Relaxed structures from a DFT study of Ni on Ru's site at the top of the slip by 1/3[-12-10] on (10-10) in Ru (P63/mmc)

They can include metastable forms and reference structures, such as a clean host or a free molecule. Learned potentials proposed many of the starting structures, and made any amorphous part.

A guest at one site (NiRu143), relaxed in r2SCAN with the slip held:
144
Lattice="5.4086 -8.5252 0 5.4086 8.5252 0 0.2704 0 21.2724" pbc="T T T"
Ru 5.408 -5.329 0.717
Ru 2.704 -1.066 0.716
Ru 5.409 -1.065 0.717
Ru 8.113 -1.065 0.719
Ru 2.704 3.197 0.716
Ru 5.409 3.196 0.717
Ru 8.113 3.197 0.719
Ru 5.408 7.46 0.717
Ru 4.057 -3.197 1.498
Ru 6.76 -3.196 1.498
Ru 1.35 1.066 1.498
Ru 4.059 1.066 1.498
Ru 6.761 1.066 1.498
Ru 9.465 1.066 1.5
Ru 4.057 5.329 1.498
Ru 6.76 5.327 1.498
Ru 4.059 -5.329 3.056
Ru 6.761 -5.327 3.053
Ru 1.352 -1.067 3.053
Ru 4.056 -1.068 3.053
Ru 6.758 -1.064 3.056
Ru 9.467 -1.065 3.056
Ru 4.056 3.199 3.053
Ru 6.758 3.195 3.056
Ru 5.415 -7.46 3.85
Ru 2.704 -3.196 3.836
Ru 5.408 -3.196 3.84
Ru 8.113 -3.198 3.836
Ru 2.704 1.066 3.829
Ru 8.114 1.066 3.84
Ru 5.408 5.328 3.84
Ru 5.402 1.066 3.851
Ru 5.409 -5.329 5.413
Ru 2.702 -1.063 5.4
Ru 5.409 -1.065 5.416
Ru 8.114 -1.069 5.408
Ru 2.702 3.194 5.4
Ru 5.409 3.197 5.416
Ru 8.114 3.201 5.408
Ru 5.409 7.46 5.413
Ru 4.056 -3.192 6.207
Ru 6.758 -3.195 6.208
Ru 1.362 1.066 6.21
Ru 4.053 1.066 6.186
Ru 6.757 1.066 6.212
Ru 9.467 1.066 6.214
Ru 4.056 5.324 6.207
Ru 6.758 5.327 6.208
Ru 4.06 -5.324 7.678
Ru 6.78 -5.313 7.679
Ru 1.372 -1.08 7.679
Ru 4.027 -1.055 7.686
Ru 6.767 -1.063 7.678
Ru 9.469 -1.07 7.678
Ru 4.027 3.187 7.686
Ru 6.767 3.195 7.678
Ni 2.698 1.066 8.521
Ru 5.438 -7.46 8.567
Ru 2.708 -3.212 8.571
Ru 5.405 -3.177 8.568
Ru 8.117 -3.182 8.571
Ru 5.379 1.066 8.572
Ru 8.117 1.066 8.571
Ru 5.405 5.308 8.568
Ru 4.318 -5.332 10.228
Ru 7.027 -5.347 10.205
Ru 4.342 -1.096 10.233
Ru 7.03 -1.063 10.236
Ru 9.726 -1.061 10.228
Ru 1.618 -1.047 10.205
Ru 4.342 3.228 10.233
Ru 7.03 3.194 10.236
Ru 5.672 -7.46 11.12
Ru 2.97 -3.201 11.122
Ru 5.685 -3.211 11.118
Ru 8.379 -3.193 11.122
Ru 2.986 1.066 11.06
Ru 5.675 1.066 11.118
Ru 8.38 1.066 11.124
Ru 5.685 5.342 11.118
Ru 5.678 -5.332 12.598
Ru 2.976 -1.066 12.578
Ru 5.681 -1.069 12.594
Ru 8.381 -1.066 12.597
Ru 2.976 3.197 12.578
Ru 5.681 3.201 12.594
Ru 8.381 3.198 12.597
Ru 5.678 7.463 12.598
Ru 4.326 -3.195 13.388
Ru 7.034 -3.202 13.39
Ru 1.627 1.066 13.371
Ru 4.322 1.066 13.37
Ru 7.029 1.066 13.39
Ru 9.735 1.066 13.391
Ru 4.326 5.326 13.388
Ru 7.034 5.334 13.39
Ru 4.327 -5.329 14.961
Ru 7.032 -5.331 14.958
Ru 1.623 -1.063 14.958
Ru 4.325 -1.063 14.957
Ru 7.031 -1.066 14.962
Ru 9.736 -1.065 14.961
Ru 4.325 3.195 14.957
Ru 7.031 3.197 14.962
Ru 5.681 -7.46 15.74
Ru 2.975 -3.196 15.744
Ru 5.679 -3.196 15.743
Ru 8.383 -3.198 15.744
Ru 2.974 1.066 15.742
Ru 5.678 1.066 15.741
Ru 8.383 1.066 15.745
Ru 5.679 5.328 15.743
Ru 5.679 -5.328 17.297
Ru 2.975 -1.066 17.298
Ru 5.679 -1.066 17.298
Ru 8.383 -1.066 17.3
Ru 2.975 3.197 17.298
Ru 5.679 3.197 17.298
Ru 8.383 3.197 17.3
Ru 5.679 7.459 17.297
Ru 4.327 -3.197 18.08
Ru 7.031 -3.197 18.08
Ru 1.623 1.066 18.078
Ru 4.327 1.066 18.079
Ru 7.03 1.066 18.08
Ru 9.736 1.066 18.081
Ru 4.327 5.328 18.08
Ru 7.031 5.328 18.08
Ru 4.327 -5.329 19.647
Ru 7.031 -5.328 19.647
Ru 1.623 -1.066 19.647
Ru 4.326 -1.066 19.647
Ru 7.031 -1.065 19.647
Ru 9.736 -1.065 19.647
Ru 4.326 3.197 19.647
Ru 7.031 3.197 19.647
Ru 5.68 -7.46 20.423
Ru 2.975 -3.197 20.423
Ru 5.679 -3.197 20.423
Ru 8.384 -3.197 20.423
Ru 2.975 1.066 20.422
Ru 5.677 1.066 20.423
Ru 8.383 1.066 20.424
Ru 5.679 5.328 20.423

A guest at one site (NiRu143), relaxed in r2SCAN with the slip held:
144
Lattice="5.4086 -8.5252 0 5.4086 8.5252 0 0.2704 0 21.2724" pbc="T T T"
Ru 5.408 -5.328 0.717
Ru 2.704 -1.067 0.717
Ru 5.408 -1.065 0.716
Ru 8.113 -1.064 0.717
Ru 2.705 3.197 0.717
Ru 5.41 3.197 0.715
Ru 8.112 3.197 0.717
Ru 5.408 7.458 0.716
Ru 4.056 -3.199 1.503
Ru 6.761 -3.197 1.497
Ru 1.352 1.065 1.497
Ru 4.057 1.067 1.503
Ru 6.76 1.067 1.5
Ru 9.465 1.068 1.503
Ru 4.057 5.327 1.503
Ru 6.76 5.327 1.5
Ru 4.066 -5.328 3.069
Ru 6.761 -5.328 3.053
Ru 1.352 -1.064 3.053
Ru 4.056 -1.066 3.057
Ru 6.761 -1.067 3.053
Ru 9.465 -1.065 3.057
Ru 4.046 3.197 3.071
Ru 6.761 3.197 3.054
Ru 5.411 -7.459 3.836
Ru 2.704 -3.197 3.838
Ru 5.411 -3.197 3.836
Ru 8.11 -3.196 3.836
Ru 2.702 1.064 3.836
Ru 5.409 1.064 3.838
Ru 8.113 1.065 3.838
Ru 5.409 5.33 3.838
Ru 5.413 -5.328 5.41
Ru 2.703 -1.064 5.409
Ru 5.407 -1.069 5.408
Ru 8.111 -1.068 5.409
Ru 2.706 3.197 5.4
Ru 5.41 3.197 5.415
Ru 8.11 3.197 5.413
Ru 5.407 7.463 5.408
Ru 4.06 -3.198 6.204
Ru 6.761 -3.199 6.219
Ru 1.352 1.068 6.219
Ru 4.053 1.065 6.202
Ru 6.76 1.062 6.205
Ru 9.468 1.066 6.204
Ru 4.053 5.329 6.202
Ru 6.76 5.332 6.205
Ru 4.077 -5.328 7.677
Ni 6.765 -5.328 7.666
Ru 1.351 -1.061 7.68
Ru 4.061 -1.064 7.683
Ru 6.759 -1.07 7.68
Ru 9.47 -1.067 7.683
Ru 4.025 3.197 7.68
Ru 6.76 3.197 7.676
Ru 8.111 -3.185 8.549
Ru 2.702 1.053 8.549
Ru 5.415 -7.446 8.565
Ru 2.705 -3.2 8.561
Ru 5.415 -3.211 8.565
Ru 5.404 1.069 8.564
Ru 8.113 1.069 8.561
Ru 5.404 5.324 8.564
Ru 4.325 -5.328 10.228
Ru 7.023 -5.328 10.198
Ru 1.623 -1.078 10.228
Ru 4.332 -1.083 10.225
Ru 7.032 -1.053 10.228
Ru 9.741 -1.048 10.225
Ru 4.325 3.197 10.23
Ru 7.031 3.197 10.228
Ru 5.683 -7.459 11.115
Ru 2.974 -3.199 11.122
Ru 5.683 -3.198 11.115
Ru 8.382 -3.195 11.107
Ru 2.973 1.064 11.107
Ru 5.677 1.066 11.12
Ru 8.382 1.068 11.122
Ru 5.677 5.327 11.12
Ru 5.681 -5.328 12.583
Ru 2.976 -1.066 12.59
Ru 5.68 -1.067 12.593
Ru 8.384 -1.066 12.59
Ru 2.968 3.197 12.566
Ru 5.68 3.197 12.594
Ru 8.383 3.197 12.596
Ru 5.68 7.461 12.593
Ru 4.328 -3.197 13.387
Ru 7.033 -3.198 13.386
Ru 1.625 1.066 13.386
Ru 4.324 1.068 13.383
Ru 7.031 1.064 13.389
Ru 9.736 1.065 13.387
Ru 4.324 5.326 13.383
Ru 7.031 5.33 13.389
Ru 4.328 -5.328 14.96
Ru 7.031 -5.328 14.959
Ru 1.623 -1.065 14.961
Ru 4.327 -1.065 14.96
Ru 7.032 -1.066 14.961
Ru 9.735 -1.066 14.96
Ru 4.325 3.197 14.96
Ru 7.031 3.197 14.962
Ru 5.68 -7.46 15.743
Ru 2.975 -3.197 15.744
Ru 5.68 -3.197 15.743
Ru 8.382 -3.198 15.744
Ru 2.974 1.067 15.744
Ru 5.678 1.066 15.744
Ru 8.384 1.065 15.744
Ru 5.678 5.328 15.744
Ru 5.679 -5.328 17.297
Ru 2.974 -1.066 17.299
Ru 5.68 -1.066 17.298
Ru 8.383 -1.066 17.299
Ru 2.975 3.197 17.297
Ru 5.678 3.197 17.297
Ru 8.383 3.197 17.298
Ru 5.68 7.459 17.298
Ru 4.327 -3.197 18.081
Ru 7.031 -3.197 18.081
Ru 1.623 1.066 18.081
Ru 4.327 1.066 18.08
Ru 7.031 1.066 18.08
Ru 9.735 1.066 18.081
Ru 4.327 5.328 18.08
Ru 7.031 5.328 18.08
Ru 4.329 -5.328 19.649
Ru 7.031 -5.328 19.649
Ru 1.623 -1.066 19.648
Ru 4.327 -1.066 19.648
Ru 7.031 -1.065 19.648
Ru 9.736 -1.066 19.648
Ru 4.325 3.197 19.649
Ru 7.031 3.197 19.65
Ru 5.679 -7.46 20.423
Ru 2.976 -3.197 20.423
Ru 5.679 -3.196 20.423
Ru 8.383 -3.196 20.423
Ru 2.975 1.065 20.423
Ru 5.678 1.066 20.423
Ru 8.384 1.066 20.423
Ru 5.678 5.328 20.423

A guest at one site (NiRu143), relaxed in r2SCAN with the slip held:
144
Lattice="5.4086 -8.5252 0 5.4086 8.5252 0 0.2704 0 21.2724" pbc="T T T"
Ru 5.409 -5.327 0.718
Ru 2.704 -1.066 0.718
Ru 5.406 -1.064 0.719
Ru 8.115 -1.064 0.72
Ru 2.704 3.198 0.718
Ru 5.406 3.196 0.719
Ru 8.115 3.196 0.72
Ru 5.409 7.459 0.718
Ru 4.057 -3.197 1.5
Ru 6.761 -3.2 1.499
Ru 1.352 1.066 1.496
Ru 4.049 1.066 1.514
Ru 6.761 1.066 1.503
Ru 9.472 1.066 1.513
Ru 4.057 5.328 1.5
Ru 6.761 5.331 1.499
Ru 4.054 -5.328 3.053
Ru 6.761 -5.332 3.054
Ru 1.352 -1.062 3.054
Ru 4.059 -1.066 3.053
Ru 6.761 -1.071 3.052
Ru 9.463 -1.066 3.053
Ru 4.059 3.198 3.053
Ru 6.761 3.202 3.052
Ru 5.407 -7.46 3.842
Ru 2.707 -3.197 3.837
Ru 5.406 -3.197 3.838
Ru 8.116 -3.197 3.837
Ru 2.704 1.066 3.843
Ru 5.41 1.066 3.839
Ru 8.112 1.066 3.839
Ru 5.406 5.328 3.838
Ru 5.419 -5.327 5.412
Ru 2.695 -1.07 5.411
Ru 5.408 -1.065 5.41
Ru 8.112 -1.064 5.409
Ru 2.695 3.201 5.411
Ru 5.408 3.196 5.41
Ru 8.112 3.196 5.409
Ru 5.419 7.459 5.412
Ru 4.056 -3.197 6.197
Ru 6.76 -3.197 6.199
Ni 1.354 1.066 6.16
Ru 4.048 1.066 6.202
Ru 6.761 1.066 6.209
Ru 9.474 1.066 6.205
Ru 4.056 5.329 6.197
Ru 6.76 5.329 6.199
Ru 4.054 -5.328 7.675
Ru 6.763 -5.342 7.651
Ru 1.354 -1.052 7.651
Ru 4.056 -1.064 7.674
Ru 6.761 -1.07 7.681
Ru 9.463 -1.065 7.675
Ru 4.056 3.195 7.674
Ru 6.761 3.202 7.681
Ru 2.664 1.066 8.544
Ru 5.46 -7.46 8.55
Ru 2.695 -3.18 8.563
Ru 5.412 -3.214 8.56
Ru 8.104 -3.214 8.563
Ru 5.409 1.066 8.568
Ru 8.114 1.066 8.571
Ru 5.412 5.346 8.56
Ru 4.321 -5.317 10.23
Ru 7.031 -5.332 10.226
Ru 1.622 -1.062 10.226
Ru 4.331 -1.081 10.23
Ru 7.033 -1.066 10.232
Ru 9.73 -1.077 10.23
Ru 4.331 3.213 10.23
Ru 7.033 3.197 10.232
Ru 5.663 -7.46 11.111
Ru 2.973 -3.201 11.12
Ru 5.683 -3.196 11.122
Ru 8.382 -3.193 11.12
Ru 2.986 1.066 11.092
Ru 5.679 1.066 11.119
Ru 8.382 1.066 11.12
Ru 5.683 5.328 11.122
Ru 5.679 -5.33 12.59
Ru 2.974 -1.063 12.583
Ru 5.679 -1.064 12.595
Ru 8.384 -1.065 12.598
Ru 2.974 3.194 12.583
Ru 5.679 3.195 12.595
Ru 8.384 3.196 12.598
Ru 5.679 7.462 12.59
Ru 4.327 -3.196 13.39
Ru 7.031 -3.198 13.39
Ru 1.622 1.066 13.377
Ru 4.327 1.066 13.388
Ru 7.031 1.066 13.391
Ru 9.735 1.066 13.391
Ru 4.327 5.328 13.39
Ru 7.031 5.329 13.39
Ru 4.326 -5.328 14.963
Ru 7.032 -5.329 14.96
Ru 1.623 -1.065 14.96
Ru 4.327 -1.065 14.962
Ru 7.031 -1.067 14.964
Ru 9.735 -1.066 14.963
Ru 4.327 3.197 14.962
Ru 7.031 3.198 14.964
Ru 5.68 -7.46 15.743
Ru 2.975 -3.196 15.746
Ru 5.679 -3.197 15.745
Ru 8.383 -3.198 15.746
Ru 2.975 1.066 15.744
Ru 5.678 1.066 15.743
Ru 8.383 1.066 15.745
Ru 5.679 5.329 15.745
Ru 5.679 -5.329 17.299
Ru 2.974 -1.066 17.3
Ru 5.678 -1.065 17.3
Ru 8.384 -1.066 17.3
Ru 2.974 3.197 17.3
Ru 5.678 3.197 17.3
Ru 8.384 3.197 17.3
Ru 5.679 7.46 17.299
Ru 4.327 -3.197 18.082
Ru 7.031 -3.197 18.082
Ru 1.623 1.066 18.081
Ru 4.325 1.066 18.081
Ru 7.031 1.066 18.085
Ru 9.738 1.066 18.082
Ru 4.327 5.328 18.082
Ru 7.031 5.329 18.082
Ru 4.327 -5.329 19.648
Ru 7.031 -5.328 19.648
Ru 1.623 -1.066 19.648
Ru 4.327 -1.065 19.649
Ru 7.031 -1.066 19.649
Ru 9.735 -1.065 19.648
Ru 4.327 3.196 19.649
Ru 7.031 3.197 19.649
Ru 5.679 -7.46 20.425
Ru 2.975 -3.197 20.423
Ru 5.679 -3.197 20.423
Ru 8.383 -3.197 20.423
Ru 2.975 1.066 20.425
Ru 5.682 1.066 20.422
Ru 8.381 1.066 20.422
Ru 5.679 5.328 20.423

A guest at one site (NiRu143), relaxed in r2SCAN with the slip held:
144
Lattice="5.4086 -8.5252 0 5.4086 8.5252 0 0.2704 0 21.2724" pbc="T T T"
Ru 5.418 -5.328 0.717
Ru 2.704 -1.068 0.716
Ru 5.409 -1.066 0.72
Ru 8.113 -1.063 0.716
Ni 2.704 3.197 0.715
Ru 5.399 3.197 0.717
Ru 8.113 3.197 0.714
Ru 5.409 7.459 0.72
Ru 4.055 -3.199 1.496
Ru 6.777 -3.195 1.486
Ru 1.368 1.064 1.486
Ru 4.04 1.063 1.486
Ru 6.762 1.067 1.496
Ru 9.463 1.067 1.496
Ru 4.04 5.33 1.486
Ru 6.762 5.327 1.496
Ru 4.054 -5.328 3.048
Ru 6.765 -5.328 3.041
Ru 1.351 -1.065 3.046
Ru 4.058 -1.065 3.046
Ru 6.759 -1.066 3.046
Ru 9.466 -1.066 3.046
Ru 4.052 3.197 3.04
Ru 6.763 3.197 3.048
Ru 5.407 -7.459 3.828
Ru 2.704 -3.191 3.834
Ru 5.407 -3.197 3.828
Ru 8.113 -3.201 3.83
Ru 2.704 1.069 3.83
Ru 5.41 1.066 3.828
Ru 8.113 1.06 3.834
Ru 5.41 5.328 3.828
Ru 5.418 -5.328 5.387
Ru 2.704 -1.063 5.404
Ru 5.409 -1.066 5.402
Ru 8.113 -1.068 5.404
Ru 2.704 3.197 5.406
Ru 5.399 3.197 5.387
Ru 8.113 3.197 5.4
Ru 5.409 7.459 5.402
Ru 4.059 -3.198 6.197
Ru 6.761 -3.196 6.199
Ru 1.352 1.065 6.199
Ru 4.056 1.065 6.199
Ru 6.758 1.067 6.197
Ru 9.468 1.067 6.197
Ru 4.056 5.329 6.199
Ru 6.758 5.327 6.197
Ru 4.058 -5.328 7.672
Ru 6.759 -5.328 7.671
Ru 1.351 -1.066 7.674
Ru 4.057 -1.066 7.674
Ru 6.76 -1.065 7.674
Ru 9.465 -1.065 7.674
Ru 4.059 3.197 7.671
Ru 6.759 3.197 7.671
Ru 5.408 -7.458 8.562
Ru 2.705 -3.198 8.562
Ru 5.408 -3.199 8.562
Ru 8.113 -3.198 8.563
Ru 2.704 1.066 8.563
Ru 5.409 1.068 8.563
Ru 8.113 1.067 8.562
Ru 5.409 5.326 8.563
Ru 4.328 -5.328 10.23
Ru 7.03 -5.328 10.23
Ru 1.623 -1.066 10.231
Ru 4.327 -1.066 10.231
Ru 7.032 -1.065 10.231
Ru 9.736 -1.065 10.231
Ru 4.327 3.197 10.23
Ru 7.03 3.197 10.229
Ru 5.679 -7.459 11.121
Ru 2.975 -3.198 11.12
Ru 5.679 -3.197 11.121
Ru 8.383 -3.197 11.121
Ru 2.975 1.066 11.121
Ru 5.679 1.066 11.121
Ru 8.383 1.066 11.12
Ru 5.679 5.328 11.121
Ru 5.68 -5.328 12.596
Ru 2.975 -1.066 12.597
Ru 5.679 -1.066 12.595
Ru 8.383 -1.066 12.597
Ru 2.975 3.197 12.596
Ru 5.678 3.197 12.596
Ru 8.383 3.197 12.599
Ru 5.679 7.459 12.595
Ru 4.327 -3.197 13.391
Ru 7.031 -3.197 13.391
Ru 1.623 1.065 13.391
Ru 4.327 1.065 13.391
Ru 7.031 1.066 13.391
Ru 9.736 1.066 13.391
Ru 4.327 5.328 13.391
Ru 7.031 5.328 13.391
Ru 4.326 -5.328 14.964
Ru 7.033 -5.328 14.967
Ru 1.622 -1.067 14.964
Ru 4.327 -1.067 14.964
Ru 7.03 -1.064 14.964
Ru 9.736 -1.064 14.964
Ru 4.325 3.197 14.966
Ru 7.032 3.197 14.964
Ru 2.975 -3.199 15.748
Ru 8.383 -3.196 15.745
Ru 2.975 1.065 15.745
Ru 8.383 1.068 15.748
Ru 5.679 -7.458 15.752
Ru 5.679 -3.199 15.752
Ru 5.679 1.068 15.752
Ru 5.679 5.326 15.752
Ru 5.687 -5.328 17.319
Ru 2.975 -1.063 17.3
Ru 5.679 -1.066 17.304
Ru 8.383 -1.068 17.3
Ru 2.975 3.197 17.301
Ru 5.67 3.197 17.32
Ru 8.383 3.197 17.301
Ru 5.679 7.46 17.304
Ru 4.328 -3.195 18.084
Ru 7.033 -3.198 18.082
Ru 1.624 1.066 18.082
Ru 4.325 1.066 18.083
Ru 7.03 1.064 18.084
Ru 9.736 1.064 18.084
Ru 4.325 5.328 18.083
Ru 7.03 5.33 18.084
Ru 4.324 -5.328 19.649
Ru 1.625 -1.065 19.648
Ru 4.325 -1.065 19.648
Ru 7.033 -1.067 19.648
Ru 9.733 -1.066 19.648
Ru 7.034 3.197 19.649
Ru 7.035 -5.328 19.658
Ru 4.323 3.197 19.657
Ru 5.679 -7.461 20.425
Ru 2.975 -3.194 20.421
Ru 5.679 -3.195 20.425
Ru 8.383 -3.196 20.441
Ru 2.975 1.065 20.441
Ru 5.679 1.064 20.424
Ru 8.383 1.063 20.421
Ru 5.679 5.33 20.424

A guest at one site (NiRu143), relaxed in r2SCAN with the slip held:
144
Lattice="5.4086 -8.5252 0 5.4086 8.5252 0 0.2704 0 21.2724" pbc="T T T"
Ru 5.412 -5.328 0.706
Ru 2.706 -1.065 0.711
Ru 5.407 -1.067 0.711
Ru 8.115 -1.067 0.711
Ru 2.7 3.197 0.705
Ru 5.411 3.197 0.712
Ru 8.111 3.197 0.713
Ru 5.407 7.461 0.711
Ru 4.055 -3.197 1.493
Ru 6.761 -3.201 1.493
Ru 1.352 1.07 1.493
Ru 4.058 1.065 1.493
Ru 6.761 1.06 1.497
Ru 9.463 1.066 1.493
Ru 4.058 5.328 1.493
Ru 6.761 5.334 1.497
Ru 4.065 -5.328 3.032
Ru 1.352 -1.062 3.048
Ru 4.056 -1.066 3.046
Ru 6.761 -1.069 3.048
Ru 9.465 -1.066 3.046
Ru 4.048 3.197 3.032
Ru 6.761 3.197 3.045
Ru 6.761 -5.328 3.051
Ru 5.409 -7.46 3.83
Ru 2.707 -3.198 3.828
Ru 5.409 -3.196 3.83
Ru 8.113 -3.196 3.83
Ru 2.704 1.065 3.83
Ru 5.406 1.067 3.828
Ru 8.115 1.067 3.828
Ru 5.406 5.327 3.828
Ru 5.408 -5.328 5.403
Ru 2.704 -1.066 5.405
Ru 5.409 -1.065 5.405
Ru 8.112 -1.065 5.405
Ru 2.705 3.197 5.403
Ru 5.411 3.197 5.404
Ru 8.11 3.197 5.405
Ru 5.409 7.459 5.405
Ru 4.056 -3.197 6.2
Ru 6.761 -3.197 6.2
Ru 1.352 1.066 6.2
Ru 4.056 1.066 6.2
Ru 6.761 1.065 6.198
Ru 9.465 1.066 6.2
Ru 4.056 5.328 6.2
Ru 6.761 5.329 6.198
Ru 4.056 -5.328 7.674
Ru 6.761 -5.328 7.674
Ru 1.352 -1.066 7.674
Ru 4.056 -1.066 7.674
Ru 6.761 -1.066 7.674
Ru 9.465 -1.066 7.674
Ru 4.056 3.197 7.673
Ru 6.76 3.197 7.673
Ru 5.409 -7.459 8.564
Ru 2.704 -3.197 8.564
Ru 5.409 -3.197 8.564
Ru 8.113 -3.198 8.565
Ru 2.704 1.066 8.565
Ru 5.409 1.065 8.564
Ru 8.113 1.066 8.564
Ru 5.409 5.329 8.564
Ru 4.327 -5.328 10.233
Ru 7.031 -5.328 10.233
Ru 1.622 -1.065 10.233
Ru 4.327 -1.066 10.232
Ru 7.031 -1.066 10.233
Ru 9.735 -1.065 10.232
Ru 4.327 3.197 10.233
Ru 7.031 3.197 10.234
Ru 5.678 -7.459 11.122
Ru 2.976 -3.197 11.122
Ru 5.678 -3.197 11.122
Ru 8.384 -3.197 11.122
Ru 2.976 1.066 11.122
Ru 5.678 1.065 11.122
Ru 8.384 1.065 11.122
Ru 5.678 5.329 11.122
Ru 5.68 -5.328 12.598
Ru 2.975 -1.066 12.595
Ru 5.679 -1.065 12.596
Ru 8.384 -1.065 12.595
Ru 2.974 3.197 12.598
Ru 5.683 3.197 12.595
Ru 8.379 3.197 12.596
Ru 5.679 7.459 12.596
Ru 4.327 -3.199 13.396
Ru 7.031 -3.196 13.39
Ru 1.623 1.065 13.39
Ru 4.327 1.068 13.396
Ru 7.031 1.066 13.393
Ru 9.735 1.068 13.396
Ru 4.327 5.326 13.396
Ru 7.031 5.328 13.393
Ru 4.335 -5.328 14.983
Ru 7.031 -5.328 14.965
Ru 1.623 -1.063 14.964
Ru 4.327 -1.066 14.967
Ru 7.031 -1.068 14.964
Ru 9.735 -1.066 14.967
Ru 4.319 3.197 14.983
Ru 7.031 3.197 14.963
Ru 5.681 -7.459 15.748
Ru 2.975 -3.195 15.749
Ru 5.681 -3.197 15.748
Ru 8.381 -3.197 15.748
Ru 2.973 1.066 15.748
Ru 5.679 1.063 15.749
Ru 8.383 1.064 15.749
Ru 5.679 5.331 15.749
Ru 5.682 -5.328 17.309
Ru 2.973 -1.065 17.301
Ru 5.68 -1.067 17.301
Ru 8.382 -1.066 17.301
Ru 2.971 3.197 17.309
Ru 5.682 3.197 17.301
Ru 8.38 3.197 17.301
Ru 5.68 7.46 17.301
Ru 4.327 -3.195 18.083
Ru 7.031 -3.195 18.1
Ru 1.623 1.063 18.1
Ru 4.327 1.064 18.083
Ru 7.031 1.063 18.081
Ru 9.736 1.064 18.083
Ru 4.327 5.33 18.083
Ru 7.031 5.331 18.081
Ru 4.337 -5.328 19.648
Ni 7.031 -5.328 19.648
Ru 1.623 -1.067 19.647
Ru 7.031 -1.064 19.647
Ru 4.316 3.197 19.648
Ru 7.031 3.197 19.645
Ru 4.327 -1.066 19.652
Ru 9.735 -1.066 19.652
Ru 5.695 -7.461 20.411
Ru 2.973 -3.198 20.421
Ru 5.695 -3.196 20.411
Ru 8.367 -3.195 20.411
Ru 2.959 1.064 20.411
Ru 5.681 1.067 20.421
Ru 8.382 1.067 20.421
Ru 5.681 5.327 20.421
